Orthorhombic MnFe3B4 from first principles

The starting structure is a guess, made by putting other elements into another crystal's structure, and relaxing or resizing it with learned potentials.

Method
Structure relaxed by PBEsol in the program VASP. Also run on that structure: the hybrid HSE06 (our DFT code).

Computing times, on virtual CPUs of a shared AMD EPYC server
Method | k-points | One run
PBEsol (VASP) | 12×12×5 | not given
r2SCAN (our DFT code) | 12×12×5 | 2.2 min on 1 CPU
mBEEF (VASP) | 12×12×5 | not given
HSE06 (our DFT code) | 10×10×4 | 2.8 min on 6 CPUs
HISS (our DFT code) | 10×10×4 | 4.3 min on 6 CPUs
PBEsol+DMFT (w2dynamics) | 12×12×6 | not given
One run is the wall time to compute the 8-atom cell from scratch, at fixed geometry with those k-points, plus any analysis of its bands, orbitals and charges, which differs between methods. DMFT's k-points and times are for primitive cells, which can have fewer atoms, and one run covers its bands and all the iterations of its loop.

The formation energy's elemental references include antiferromagnetic fcc Mn. The anisotropy is the energy with the spins across an axis, as a mean over such directions, less that with them along it. Here that axis is the orthorhombic axis of 7.44 Å. It is the spin-orbit part alone, with no dipolar or shape energy, for a perfectly ordered crystal at 0 K, from the magnetic force theorem on a finer k-mesh than the one listed (in the first method, 22×23×9). In tests on 17 metals, PBEsol gave the measured sign for 16, but came within a factor of two for only 10. HSE06 tends to make a metal's bands too wide and its moments too large, so a GGA is often nearer to measurement. Bulk MnFe3B4 was computed with parallel spins. At its relaxed geometry under PBEsol, the lower of two antiparallel starts ends within 15 meV per magnetic atom, so the true order is left open.

Structure
The crystal is orthorhombic (Pmm2). Its primitive cell in extended XYZ format, in Å:
8
Lattice="2.9396 0 0 0 2.8669 0 0 0 7.4376" pbc="T T T"
B 0 0 5.316
B 0 1.433 1.637
B 1.47 0 4.261
B 1.47 1.433 0.586
Mn 0 0 0.035
Fe 0 1.433 3.77
Fe 1.47 0 2.139
Fe 1.47 1.433 5.875

Properties
Property | PBEsol | HSE06
Formation energy (eV/atom) | −0.479 | n/a
Spin moment per atom (μB) | 0.65 | 1.15
Volume per atom (Å³) | 7.84 | n/a
Magnetocrystalline anisotropy (positive for an easy axis), in meV/atom | −0.059 | n/a

It has no band gap in PBEsol, and the states at the Fermi level are mainly Fe d and Mn d. It has none in HSE06 or HISS either. Dynamical mean-field theory (PBEsol+DMFT in w2dynamics; U = 6.6 eV and J = 0.82 eV on Fe d; U = 6 eV and J = 0.76 eV on Mn d) describes the paramagnet at 600 K. Such results depend on U and J. The paramagnet is a metal whose quasiparticles are damped, so its mass enhancement is rough. It has a mass enhancement of 2.4 and unscreened d moments of up to 1.1 μB.

Stability
At 0 K, PBEsol in our DFT code finds no imaginary vibration at the zone centre.